Relaxed structures: P-3m1 MgCl2(0001) on R-3m NiCl2(0001)

1 cell of MgCl2(0001) on 1 of NiCl2(0001), with [2-1-10] along [2-1-10]; the film is strained by −4.7% and −4.7% in the plane and +3.6% along its normal. The learned potential PET-MAD placed the film on the substrate, for up to three pairs of terminations. DFT then relaxed up to 6 Å on each side of the interface, with the rest of the substrate held and the rest of the film rigid, and the same atoms of each slab alone.

The interface (16 Cl, 4 Mg and 4 Ni atoms), relaxed in r2SCAN+rVV10:
24
Lattice="3.4459 0 0 -1.723 2.9843 0 0 0 57.6" pbc="T T F"
Cl 0 1.99 6.852
Ni 0 0 8.171
Cl 1.723 0.995 9.49
Cl 0 0 12.551
Ni 1.723 0.995 13.87
Cl 0 1.99 15.189
Cl 1.723 0.995 18.249
Ni 0 1.99 19.568
Cl 0 0 20.887
Cl 0 1.99 23.948
Ni 0 0 25.266
Cl 1.723 0.995 26.585
Cl 0.028 0.004 29.741
Mg 1.751 1 31.171
Cl 0.03 1.992 32.602
Cl 1.802 1.009 35.779
Mg 0.08 2.004 37.208
Cl 0.08 0.014 38.636
Cl 1.802 1.009 41.831
Mg 0.08 2.004 43.26
Cl 0.08 0.014 44.689
Cl 1.801 1.004 47.881
Mg 0.078 2 49.31
Cl 0.08 0.01 50.748

The slab of R-3m NiCl2(0001) alone (8 Cl and 4 Ni atoms), relaxed in r2SCAN+rVV10:
12
Lattice="3.4459 0 0 -1.723 2.9843 0 0 0 33.6" pbc="T T F"
Cl 0 1.99 6.934
Ni 0 0 8.252
Cl 1.723 0.995 9.571
Cl 0 0 12.632
Ni 1.723 0.995 13.951
Cl 0 1.99 15.27
Cl 1.723 0.995 18.33
Ni 0 1.99 19.649
Cl 0 0 20.968
Cl 0 1.99 24.029
Ni 0 0 25.348
Cl 1.723 0.995 26.666

The strained slab of P-3m1 MgCl2(0001) alone (8 Cl and 4 Mg atoms), relaxed in r2SCAN+rVV10:
12
Lattice="3.4459 0 0 -1.723 2.9843 0 0 0 34.56" pbc="T T F"
Cl 0.081 0.018 6.775
Mg 1.805 1.016 8.212
Cl 0.08 2.007 9.642
Cl 1.802 1.009 12.816
Mg 0.08 2.004 14.245
Cl 0.08 0.014 15.674
Cl 1.802 1.009 18.869
Mg 0.08 2.004 20.298
Cl 0.08 0.014 21.727
Cl 1.801 1.004 24.918
Mg 0.078 2 26.348
Cl 0.08 0.01 27.785
